Relaxed structures from a DFT study of Fe on Al's site at the antiphase boundary on (112) in RuAl (Pm-3m)

They can include metastable forms and reference structures, such as a clean host or a free molecule. Learned potentials proposed many of the starting structures, and made any amorphous part.

A guest at one site (Al79FeRu80, net moment 2.7 μB), relaxed in r2SCAN:
160
Lattice="8.4377 0 0 0 10.334 0 0 -1.3438 24.4593" pbc="T T T"
Al 2.108 1.103 0.575
Al 6.33 1.103 0.575
Ru 2.089 3.693 0.588
Ru 6.349 3.693 0.588
Al 2.117 6.272 0.572
Al 6.321 6.272 0.572
Ru 2.105 8.85 0.581
Ru 6.332 8.85 0.581
Ru 0 1.989 1.794
Ru 4.219 1.97 1.781
Fe 0 4.547 1.792
Al 4.219 4.547 1.79
Ru 0 7.104 1.792
Ru 4.219 7.124 1.804
Al 0 9.714 1.79
Al 4.219 9.714 1.79
Ru 2.105 0.242 3.006
Ru 6.333 0.242 3.006
Al 2.117 2.82 3.013
Al 6.321 2.82 3.013
Ru 2.089 5.399 2.998
Ru 6.348 5.399 2.998
Al 2.108 7.989 3.01
Al 6.33 7.989 3.01
Al 0 1.108 4.224
Al 4.219 1.111 4.223
Ru 0 3.696 4.203
Ru 4.219 3.701 4.222
Al 0 6.275 4.229
Al 4.219 6.281 4.234
Ru 0 8.852 4.221
Ru 4.219 8.858 4.224
Ru 2.104 1.978 5.445
Ru 6.333 1.978 5.445
Al 2.108 4.557 5.443
Al 6.33 4.557 5.443
Ru 2.109 7.138 5.442
Ru 6.329 7.138 5.442
Al 2.109 9.726 5.442
Al 6.328 9.726 5.442
Ru 0 0.254 6.654
Ru 4.219 0.26 6.654
Al 0 2.828 6.679
Al 4.219 2.834 6.664
Ru 0 5.417 6.653
Ru 4.219 5.423 6.656
Al 0 8.001 6.67
Al 4.219 8.001 6.669
Al 2.109 1.097 7.895
Al 6.328 1.097 7.895
Ru 2.11 3.694 7.872
Ru 6.328 3.694 7.872
Al 2.109 6.264 7.895
Al 6.329 6.264 7.895
Ru 2.11 8.858 7.87
Ru 6.328 8.858 7.87
Ru 0 1.967 9.127
Ru 4.219 1.97 9.123
Al 0 4.557 9.057
Al 4.219 4.559 9.056
Ru 0 7.134 9.123
Ru 4.219 7.137 9.123
Al 0 9.723 9.054
Al 4.219 9.726 9.054
Al 2.11 2.751 10.25
Al 6.328 2.751 10.25
Al 2.11 7.917 10.249
Al 6.328 7.917 10.249
Ru 2.109 0.169 10.456
Ru 6.329 0.169 10.456
Ru 2.109 5.336 10.457
Ru 6.328 5.336 10.457
Al 4.219 1.101 11.449
Al 0 1.098 11.453
Al 0 6.266 11.451
Al 4.219 6.268 11.45
Ru 0 3.685 11.553
Ru 4.219 3.689 11.553
Ru 0 8.855 11.552
Ru 4.219 8.855 11.553
Ru 2.109 4.062 12.837
Ru 6.329 4.062 12.837
Ru 2.11 9.229 12.836
Ru 6.328 9.229 12.836
Al 2.11 1.483 12.94
Al 6.328 1.483 12.94
Al 2.109 6.65 12.939
Al 6.329 6.65 12.939
Ru 0 2.414 13.935
Ru 4.219 2.415 13.934
Ru 0 7.582 13.933
Ru 4.219 7.581 13.934
Al 0 -0.168 14.141
Al 4.219 -0.168 14.14
Al 0 5 14.14
Al 4.219 5 14.14
Ru 2.11 0.614 15.267
Ru 6.328 0.614 15.267
Al 2.109 3.191 15.334
Al 6.329 3.191 15.334
Ru 2.11 5.781 15.266
Ru 6.328 5.781 15.266
Al 2.109 8.359 15.334
Al 6.329 8.359 15.334
Al 0 1.485 16.494
Al 4.219 1.485 16.494
Ru 0 4.057 16.519
Ru 4.219 4.056 16.517
Al 0 6.654 16.491
Al 4.219 6.652 16.495
Ru 0 9.224 16.518
Ru 4.219 9.223 16.518
Al 2.11 -0.251 17.721
Al 6.328 -0.251 17.721
Ru 2.109 2.326 17.735
Ru 6.328 2.326 17.735
Al 2.111 4.915 17.72
Al 6.327 4.915 17.72
Ru 2.109 7.493 17.735
Ru 6.329 7.493 17.735
Ru 0 0.612 18.947
Ru 4.219 0.611 18.946
Al 0 3.194 18.947
Al 4.219 3.194 18.945
Ru 0 5.779 18.939
Ru 4.219 5.778 18.947
Al 0 8.362 18.947
Al 4.219 8.36 18.947
Ru 2.11 -1.102 20.167
Ru 6.328 -1.102 20.167
Al 2.108 1.479 20.168
Al 6.33 1.479 20.168
Ru 2.11 4.064 20.166
Ru 6.327 4.064 20.166
Al 2.108 6.645 20.166
Al 6.329 6.645 20.166
Al 0 -0.237 21.383
Al 4.219 -0.239 21.383
Ru 4.219 2.344 21.38
Ru 0 2.352 21.386
Al 0 4.934 21.371
Al 4.219 4.927 21.387
Ru 0 7.515 21.383
Ru 4.219 7.508 21.383
Ru 2.109 0.624 22.602
Ru 6.328 0.624 22.602
Al 2.109 3.204 22.603
Al 6.329 3.204 22.603
Ru 2.104 5.784 22.599
Ru 6.333 5.784 22.599
Al 2.109 8.37 22.606
Al 6.328 8.37 22.606
Ru 0 -1.099 23.82
Ru 4.219 -1.105 23.817
Al 0 1.48 23.814
Al 4.219 1.475 23.809
Ru 0 4.059 23.837
Ru 4.219 4.053 23.819
Al 0 6.648 23.819
Al 4.219 6.645 23.821

A guest at one site (Al79FeRu80, net moment 2.9 μB), relaxed in r2SCAN:
160
Lattice="8.4377 0 0 0 10.334 0 0 -1.3438 24.4593" pbc="T T T"
Al 2.109 1.098 0.574
Al 6.328 1.098 0.574
Ru 2.109 3.682 0.575
Ru 6.328 3.682 0.575
Al 2.11 6.266 0.573
Al 6.328 6.266 0.573
Ru 2.109 8.848 0.576
Ru 6.329 8.848 0.576
Ru 0 1.954 1.791
Ru 4.219 1.955 1.792
Al 0 4.538 1.789
Al 4.219 4.539 1.789
Ru 0 7.12 1.793
Ru 4.219 7.121 1.793
Al 0 9.705 1.791
Al 4.219 9.705 1.789
Ru 2.11 0.226 3.009
Ru 6.328 0.226 3.009
Al 2.109 2.81 3.009
Al 6.329 2.81 3.009
Ru 2.108 5.394 3.01
Ru 6.329 5.394 3.01
Al 2.109 7.977 3.011
Al 6.328 7.977 3.011
Al 0 1.089 4.224
Al 4.219 1.088 4.225
Ru 0 3.671 4.224
Ru 4.219 3.67 4.224
Al 0 6.256 4.23
Al 4.219 6.254 4.227
Ru 0 8.838 4.227
Ru 4.219 8.837 4.225
Ru 2.11 1.95 5.442
Ru 6.328 1.95 5.442
Al 2.109 4.531 5.449
Al 6.328 4.531 5.449
Ru 2.11 7.116 5.447
Ru 6.328 7.116 5.447
Al 2.108 9.699 5.447
Al 6.33 9.699 5.447
Ru 0 0.233 6.657
Ru 4.219 0.227 6.656
Al 0 2.803 6.669
Al 4.219 2.804 6.673
Ru 0 5.39 6.661
Ru 4.219 5.389 6.656
Al 0 7.968 6.672
Al 4.219 7.968 6.668
Al 2.109 1.064 7.882
Al 6.328 1.064 7.882
Ru 2.103 3.651 7.882
Ru 6.335 3.651 7.882
Al 2.107 6.224 7.893
Al 6.33 6.224 7.893
Ru 2.112 8.822 7.875
Ru 6.325 8.822 7.875
Al 0 9.669 9.036
Al 4.219 9.678 9.047
Ru 4.219 1.921 9.131
Al 0 4.505 9.061
Al 4.219 4.513 9.051
Ru 0 7.081 9.134
Ru 4.219 7.085 9.12
Ru 0 1.899 9.166
Al 2.116 7.871 10.239
Al 6.322 7.871 10.239
Al 2.114 2.708 10.255
Al 6.324 2.708 10.255
Ru 2.083 0.122 10.43
Ru 6.355 0.122 10.43
Ru 2.108 5.287 10.449
Ru 6.33 5.287 10.449
Fe 0 1.01 11.53
Al 4.219 1.038 11.459
Al 0 6.172 11.466
Al 4.219 6.217 11.453
Ru 0 8.805 11.518
Ru 4.219 8.819 11.535
Ru 0 3.549 11.575
Ru 4.219 3.648 11.554
Ru 2.108 4.111 12.847
Ru 6.33 4.111 12.847
Ru 2.102 9.306 12.814
Ru 6.336 9.306 12.814
Al 2.068 1.556 12.922
Al 6.37 1.556 12.922
Al 2.107 6.718 12.933
Al 6.331 6.718 12.933
Ru 4.219 2.443 13.929
Ru 0 7.63 13.931
Ru 4.219 7.625 13.936
Ru 0 2.484 14.005
Al 0 -0.115 14.13
Al 4.219 -0.131 14.142
Al 4.219 5.032 14.149
Al 0 5.046 14.153
Ru 2.108 0.662 15.263
Ru 6.33 0.662 15.263
Al 2.119 3.239 15.343
Al 6.319 3.239 15.343
Ru 2.112 5.832 15.265
Ru 6.326 5.832 15.265
Al 2.108 8.409 15.326
Al 6.329 8.409 15.326
Al 0 1.518 16.514
Al 4.219 1.519 16.494
Ru 0 4.099 16.523
Ru 4.219 4.093 16.52
Al 0 6.694 16.494
Al 4.219 6.689 16.497
Ru 0 9.261 16.508
Ru 4.219 9.257 16.512
Al 2.108 -0.218 17.717
Al 6.33 -0.218 17.717
Ru 2.112 2.359 17.737
Ru 6.326 2.359 17.737
Al 2.11 4.951 17.72
Al 6.328 4.951 17.72
Ru 2.109 7.527 17.732
Ru 6.329 7.527 17.732
Ru 4.219 0.635 18.944
Al 0 3.219 18.946
Al 4.219 3.22 18.948
Ru 0 5.805 18.946
Ru 4.219 5.805 18.946
Al 0 8.388 18.941
Al 4.219 8.387 18.944
Ru 0 0.635 18.951
Ru 2.109 -1.083 20.165
Ru 6.329 -1.083 20.165
Al 2.11 1.499 20.165
Al 6.327 1.499 20.165
Ru 2.109 4.085 20.165
Ru 6.329 4.085 20.165
Al 2.11 6.667 20.163
Al 6.328 6.667 20.163
Al 0 -0.225 21.384
Al 4.219 -0.225 21.379
Ru 0 2.359 21.382
Ru 4.219 2.359 21.382
Al 0 4.942 21.381
Al 4.219 4.942 21.381
Ru 0 7.526 21.381
Ru 4.219 7.526 21.381
Ru 2.11 0.631 22.599
Ru 6.327 0.631 22.599
Al 2.109 3.214 22.601
Al 6.328 3.214 22.601
Ru 2.109 5.799 22.597
Ru 6.329 5.799 22.597
Al 2.109 8.381 22.601
Al 6.329 8.381 22.601
Ru 0 -1.098 23.816
Ru 4.219 -1.097 23.814
Al 0 1.486 23.816
Al 4.219 1.487 23.817
Ru 0 4.07 23.815
Ru 4.219 4.07 23.815
Al 0 6.653 23.818
Al 4.219 6.653 23.817

A guest at one site (Al79FeRu80, net moment 3.4 μB), relaxed in r2SCAN:
160
Lattice="8.4377 0 0 0 10.334 0 0 -1.3438 24.4593" pbc="T T T"
Al 2.109 1.099 0.575
Al 6.328 1.099 0.573
Ru 2.109 3.683 0.577
Ru 6.328 3.683 0.577
Al 2.109 6.267 0.577
Al 6.328 6.267 0.575
Ru 2.109 8.849 0.577
Ru 6.328 8.85 0.578
Ru 0 1.959 1.793
Ru 4.219 1.959 1.793
Al 0 4.543 1.791
Al 4.219 4.543 1.791
Ru 0 7.126 1.794
Ru 4.218 7.126 1.794
Al 0 9.71 1.792
Al 4.219 9.71 1.792
Ru 2.109 0.236 3.013
Ru 6.328 0.235 3.01
Al 2.109 2.818 3.012
Al 6.328 2.819 3.013
Ru 2.109 5.401 3.014
Ru 6.328 5.402 3.012
Al 2.109 7.986 3.014
Al 6.328 7.985 3.014
Al 0 1.099 4.228
Al 4.219 1.099 4.228
Ru 0.001 3.68 4.228
Ru 4.218 3.68 4.228
Al 0 6.265 4.23
Al 4.219 6.265 4.23
Ru 0.001 8.848 4.23
Ru 4.218 8.848 4.23
Ru 2.109 1.967 5.45
Ru 6.328 1.963 5.448
Ru 2.109 7.129 5.45
Ru 6.328 7.126 5.449
Al 2.109 9.712 5.45
Al 6.328 9.713 5.445
Al 2.109 4.543 5.458
Al 6.328 4.548 5.451
Ru 4.221 0.244 6.659
Ru 8.436 0.244 6.659
Al 0.006 2.823 6.669
Al 4.213 2.823 6.669
Ru 0.005 5.405 6.662
Ru 4.213 5.405 6.662
Al 0.001 7.984 6.674
Al 4.218 7.984 6.674
Al 2.109 1.078 7.888
Al 6.328 1.076 7.891
Ru 2.109 3.658 7.937
Ru 6.328 3.667 7.877
Al 2.109 6.245 7.897
Al 6.328 6.247 7.895
Ru 2.109 8.843 7.883
Ru 6.328 8.84 7.873
Ru 0.014 1.956 9.121
Ru 4.205 1.956 9.121
Al 4.228 4.546 9.059
Al 8.429 4.546 9.059
Ru 0.002 7.118 9.131
Ru 4.217 7.118 9.131
Al 4.224 9.706 9.052
Al 8.433 9.706 9.052
Al 6.328 2.734 10.24
Al 6.328 7.905 10.249
Fe 2.109 2.721 10.327
Al 2.109 7.896 10.257
Ru 2.109 0.166 10.43
Ru 6.328 0.162 10.445
Ru 2.109 5.296 10.454
Ru 6.328 5.322 10.453
Al 0.002 1.079 11.447
Al 4.216 1.079 11.447
Ru 0.002 3.658 11.532
Ru 4.216 3.658 11.532
Al 0.003 6.239 11.459
Al 4.216 6.239 11.459
Ru 0 8.844 11.547
Ru 4.219 8.844 11.547
Ru 2.109 4.084 12.844
Ru 6.328 4.095 12.84
Ru 6.328 9.249 12.834
Ru 2.109 9.256 12.824
Al 2.109 1.529 12.916
Al 6.328 1.514 12.934
Al 2.109 6.664 12.945
Al 6.328 6.677 12.94
Ru 0 2.434 13.932
Ru 4.219 2.434 13.932
Ru 0.004 7.6 13.935
Ru 4.215 7.6 13.935
Al -0.001 -0.149 14.136
Al 4.219 -0.149 14.136
Al 0.007 5.016 14.134
Al 4.212 5.016 14.134
Ru 2.109 0.634 15.252
Ru 6.328 0.631 15.262
Al 2.109 3.211 15.334
Al 6.328 3.208 15.329
Ru 2.109 5.807 15.277
Ru 6.328 5.797 15.263
Al 2.109 8.381 15.331
Al 6.328 8.376 15.332
Al 0.001 1.5 16.49
Al 4.217 1.5 16.49
Ru 0 4.072 16.514
Ru 4.219 4.072 16.514
Al 4.221 6.668 16.493
Al 8.435 6.668 16.493
Ru 0.001 9.239 16.514
Ru 4.218 9.239 16.514
Al 2.109 -0.235 17.713
Al 6.328 -0.238 17.718
Ru 2.109 2.339 17.732
Ru 6.328 2.338 17.731
Al 2.109 4.928 17.721
Al 6.328 4.929 17.718
Ru 2.109 7.509 17.735
Ru 6.328 7.508 17.733
Ru 0 0.621 18.943
Ru 4.218 0.621 18.943
Al 0 3.204 18.942
Al 4.219 3.204 18.942
Ru 0 5.789 18.944
Ru 4.219 5.789 18.944
Al 0 8.372 18.943
Al 4.219 8.372 18.943
Ru 2.109 -1.094 20.163
Ru 6.328 -1.096 20.164
Al 2.109 1.486 20.163
Al 6.328 1.486 20.162
Ru 2.109 4.071 20.165
Ru 6.328 4.071 20.163
Al 2.109 6.653 20.165
Al 6.328 6.652 20.164
Al 0 -0.234 21.379
Al 4.219 -0.234 21.379
Ru 0 2.349 21.38
Ru 4.219 2.349 21.38
Al 0 4.933 21.38
Al 4.219 4.933 21.38
Ru 0 7.517 21.38
Ru 4.219 7.517 21.38
Ru 2.109 0.624 22.598
Ru 6.328 0.624 22.597
Al 2.109 3.207 22.601
Al 6.328 3.207 22.601
Ru 2.109 5.791 22.598
Ru 6.328 5.791 22.598
Al 2.109 8.374 22.601
Al 6.328 8.374 22.602
Ru 0.001 -1.1 23.815
Ru 4.218 -1.1 23.815
Al 0 1.484 23.816
Al 4.219 1.484 23.816
Ru 0 4.067 23.815
Ru 4.219 4.067 23.815
Al 0 6.651 23.817
Al 4.219 6.651 23.817

A guest at one site (Al79FeRu80, net moment 3.5 μB), relaxed in r2SCAN:
160
Lattice="8.4377 0 0 0 10.334 0 0 -1.3438 24.4593" pbc="T T T"
Al 2.109 1.1 0.575
Al 6.328 1.1 0.575
Ru 2.11 3.683 0.577
Ru 6.328 3.683 0.577
Al 2.11 6.267 0.575
Al 6.327 6.267 0.575
Ru 2.109 8.852 0.577
Ru 6.329 8.852 0.577
Ru 0 1.966 1.795
Ru 4.219 1.965 1.793
Al 0 4.549 1.791
Al 4.219 4.548 1.792
Ru 0 7.132 1.79
Ru 4.219 7.131 1.796
Al 0 9.716 1.793
Al 4.219 9.715 1.792
Ru 2.109 0.243 3.014
Ru 6.328 0.243 3.014
Al 2.109 2.825 3.015
Al 6.329 2.825 3.015
Ru 2.11 5.409 3.012
Ru 6.328 5.409 3.012
Al 2.108 7.992 3.014
Al 6.329 7.992 3.014
Al 0 1.109 4.229
Al 4.219 1.108 4.228
Ru 0 3.696 4.23
Ru 4.219 3.69 4.228
Al 0 6.278 4.221
Al 4.219 6.276 4.233
Ru 0 8.86 4.23
Ru 4.219 8.854 4.227
Al 2.108 4.556 5.45
Al 6.33 4.556 5.45
Ru 2.111 1.975 5.452
Ru 6.327 1.975 5.452
Ru 2.104 7.135 5.45
Ru 6.334 7.135 5.45
Al 2.111 9.722 5.45
Al 6.326 9.722 5.45
Ru 0 0.258 6.661
Ru 4.219 0.257 6.661
Al 0 2.831 6.665
Al 4.219 2.831 6.665
Ru 0 5.415 6.686
Ru 4.219 5.413 6.661
Al 0 8.001 6.672
Al 4.219 8 6.67
Al 2.11 1.1 7.898
Al 6.328 1.1 7.898
Ru 2.086 3.704 7.89
Ru 6.352 3.704 7.89
Al 2.118 6.273 7.898
Al 6.32 6.273 7.898
Ru 2.107 8.861 7.88
Ru 6.331 8.861 7.88
Ru 0 1.982 9.12
Ru 4.219 1.984 9.118
Fe 0 4.558 9.062
Al 4.219 4.564 9.055
Ru 0 7.121 9.123
Ru 4.219 7.143 9.13
Al 0 9.728 9.057
Al 4.219 9.733 9.057
Al 2.107 2.755 10.261
Al 6.33 2.755 10.261
Al 2.107 7.922 10.254
Al 6.33 7.922 10.254
Ru 2.107 5.34 10.448
Ru 6.331 5.34 10.448
Ru 2.108 0.176 10.455
Ru 6.33 0.176 10.455
Al 4.219 1.113 11.447
Al 0 1.107 11.451
Ru 0 3.704 11.539
Al 0 6.269 11.453
Al 4.219 6.283 11.455
Ru 0 8.859 11.547
Ru 4.219 3.707 11.553
Ru 4.219 8.868 11.551
Ru 2.108 4.058 12.833
Ru 6.33 4.058 12.833
Ru 2.109 9.226 12.835
Ru 6.329 9.226 12.835
Al 2.109 1.479 12.939
Al 6.329 1.479 12.939
Al 2.11 6.646 12.936
Al 6.327 6.646 12.936
Ru 0 2.409 13.93
Ru 4.219 2.412 13.927
Ru 0 7.577 13.928
Ru 4.219 7.58 13.931
Al 0 -0.171 14.137
Al 4.219 -0.169 14.135
Al 0 4.993 14.136
Al 4.219 4.999 14.136
Ru 2.11 0.61 15.264
Ru 6.327 0.61 15.264
Al 2.109 3.187 15.33
Al 6.328 3.187 15.33
Ru 2.109 5.775 15.262
Ru 6.329 5.775 15.262
Al 2.109 8.354 15.331
Al 6.329 8.354 15.331
Al 0 1.482 16.491
Al 4.219 1.484 16.491
Ru 0 4.054 16.516
Ru 4.219 4.054 16.514
Al 0 6.649 16.49
Al 4.219 6.65 16.491
Ru 0 9.22 16.514
Ru 4.219 9.221 16.515
Al 2.109 -0.254 17.718
Al 6.329 -0.254 17.718
Ru 2.109 2.323 17.732
Ru 6.329 2.323 17.732
Al 2.11 4.913 17.717
Al 6.328 4.913 17.717
Ru 2.109 7.49 17.732
Ru 6.329 7.49 17.732
Ru 0 0.608 18.943
Ru 4.219 0.607 18.943
Al 0 3.191 18.943
Al 4.219 3.19 18.942
Ru 0 5.775 18.943
Ru 4.219 5.775 18.943
Al 0 8.358 18.943
Al 4.219 8.357 18.943
Ru 2.11 -1.106 20.163
Ru 6.328 -1.106 20.163
Al 2.109 1.476 20.163
Al 6.328 1.476 20.163
Ru 2.11 4.061 20.164
Ru 6.328 4.061 20.164
Al 2.109 6.643 20.164
Al 6.328 6.643 20.164
Al 0 -0.242 21.379
Al 4.219 -0.242 21.38
Ru 0 2.342 21.38
Ru 4.219 2.342 21.379
Al 0 4.926 21.379
Al 4.219 4.926 21.379
Ru 0 7.509 21.379
Ru 4.219 7.509 21.38
Ru 2.109 0.619 22.598
Ru 6.328 0.619 22.598
Al 2.109 3.202 22.601
Al 6.329 3.202 22.601
Ru 2.11 5.786 22.598
Ru 6.328 5.786 22.598
Al 2.109 8.369 22.6
Al 6.329 8.369 22.6
Ru 0 -1.102 23.815
Ru 4.219 -1.102 23.815
Al 0 1.482 23.817
Al 4.219 1.482 23.816
Ru 0 4.066 23.815
Ru 4.219 4.065 23.815
Al 4.219 6.649 23.818
Al 0 6.65 23.815

A guest at one site (Al79FeRu80, net moment 2.8 μB), relaxed in r2SCAN:
160
Lattice="8.4377 0 0 0 10.334 0 0 -1.3438 24.4593" pbc="T T T"
Fe 2.109 1.102 0.575
Al 6.328 1.101 0.574
Ru 2.109 3.659 0.575
Ru 6.328 3.678 0.587
Al 2.109 6.269 0.574
Al 6.328 6.268 0.574
Ru 2.109 8.878 0.577
Ru 6.328 8.858 0.565
Ru 0.02 1.955 1.781
Ru 4.199 1.955 1.781
Al 0.002 4.546 1.789
Al 4.217 4.546 1.789
Ru 0.004 7.132 1.788
Ru 4.215 7.132 1.788
Al 4.226 9.71 1.793
Al 8.43 9.71 1.793
Ru 2.109 0.249 2.988
Ru 6.328 0.253 3.006
Al 2.109 2.826 3.013
Al 6.328 2.831 3.019
Ru 2.109 5.406 3.005
Ru 6.328 5.411 3.008
Al 2.109 7.993 3.008
Al 6.328 7.996 3.008
Al 0.001 1.105 4.223
Al 4.218 1.105 4.223
Ru 0.001 3.684 4.223
Ru 4.218 3.684 4.223
Al 0 6.274 4.222
Al 4.219 6.274 4.222
Ru 0.005 8.859 4.225
Ru 4.214 8.859 4.225
Ru 2.109 1.966 5.441
Ru 6.328 1.973 5.446
Al 2.109 4.556 5.445
Al 6.328 4.558 5.443
Ru 2.109 7.136 5.443
Ru 6.328 7.142 5.444
Al 6.328 9.724 5.44
Al 2.109 9.718 5.454
Ru -0.001 0.257 6.656
Ru 4.219 0.257 6.656
Al 0.001 2.834 6.668
Al 4.218 2.834 6.668
Ru 0 5.423 6.654
Ru 4.219 5.423 6.654
Al 0.001 8.001 6.67
Al 4.218 8.001 6.67
Al 2.109 1.097 7.897
Al 6.328 1.098 7.897
Ru 2.109 3.692 7.871
Ru 6.328 3.694 7.872
Al 2.109 6.264 7.894
Al 6.328 6.265 7.895
Ru 2.109 8.859 7.877
Ru 6.328 8.861 7.872
Ru 0 1.97 9.124
Ru 4.219 1.97 9.124
Al -0.001 4.559 9.056
Al 4.219 4.559 9.056
Ru 0.001 7.136 9.124
Ru 4.218 7.136 9.124
Al -0.001 9.726 9.056
Al 4.22 9.726 9.056
Al 2.109 2.75 10.25
Al 6.328 7.917 10.249
Al 6.328 2.751 10.25
Al 2.109 7.916 10.253
Ru 2.109 0.169 10.456
Ru 6.328 0.169 10.457
Ru 2.109 5.336 10.457
Ru 6.328 5.337 10.456
Al 0 1.1 11.451
Al 4.219 1.1 11.451
Al 0 6.267 11.451
Al 4.219 6.267 11.451
Ru 0 3.688 11.553
Ru 4.219 3.688 11.553
Ru 0 8.855 11.553
Ru 4.219 8.855 11.553
Ru 2.109 4.062 12.836
Ru 6.328 4.062 12.837
Ru 2.109 9.228 12.837
Ru 6.328 9.23 12.838
Al 2.109 1.483 12.939
Al 6.328 1.483 12.939
Al 2.109 6.65 12.94
Al 6.328 6.65 12.94
Ru 0 2.414 13.934
Ru 4.219 2.414 13.934
Ru 0 7.581 13.934
Ru 4.219 7.581 13.934
Al 0.001 -0.168 14.14
Al 4.218 -0.168 14.14
Al 0 5 14.14
Al 4.219 5 14.14
Ru 2.109 0.614 15.267
Ru 6.328 0.613 15.266
Al 2.109 3.193 15.332
Al 6.328 3.191 15.335
Ru 2.109 5.78 15.267
Ru 6.328 5.78 15.267
Al 2.109 8.359 15.334
Al 6.328 8.358 15.334
Al 4.22 1.485 16.494
Al 8.437 1.485 16.494
Ru 0.001 4.057 16.518
Ru 4.218 4.057 16.518
Al 0 6.652 16.494
Al 4.219 6.652 16.494
Ru 0 9.223 16.518
Ru 4.219 9.223 16.518
Al 2.109 -0.251 17.721
Al 6.328 -0.251 17.72
Ru 2.109 2.327 17.73
Ru 6.328 2.327 17.736
Al 2.109 4.917 17.722
Al 6.328 4.916 17.722
Ru 2.109 7.494 17.736
Ru 6.328 7.494 17.736
Ru -0.001 0.611 18.945
Ru 4.219 0.611 18.945
Al 0.001 3.194 18.946
Al 4.218 3.194 18.946
Ru 0 5.779 18.947
Ru 4.219 5.779 18.947
Al 0.002 8.361 18.948
Al 4.217 8.361 18.948
Ru 2.109 -1.096 20.17
Ru 6.328 -1.103 20.165
Al 2.109 1.485 20.156
Al 6.328 1.478 20.171
Ru 2.109 4.068 20.167
Ru 6.328 4.061 20.167
Al 2.109 6.647 20.167
Al 6.328 6.645 20.168
Al 0 -0.24 21.383
Al 4.219 -0.24 21.383
Ru 0.005 2.339 21.382
Ru 4.214 2.339 21.382
Al 0 4.926 21.384
Al 4.219 4.926 21.384
Ru 0 7.513 21.385
Ru 4.219 7.513 21.385
Ru 2.109 0.613 22.62
Ru 6.328 0.608 22.602
Al 2.109 3.202 22.603
Al 6.328 3.199 22.604
Ru 2.109 5.789 22.603
Ru 6.328 5.783 22.601
Al 2.109 8.368 22.598
Al 6.328 8.363 22.593
Ru 0.02 -1.093 23.827
Ru 4.199 -1.093 23.827
Al 4.226 1.487 23.814
Al 8.431 1.487 23.814
Ru 0.004 4.064 23.819
Ru 4.215 4.064 23.819
Al 0.002 6.651 23.818
Al 4.217 6.651 23.818
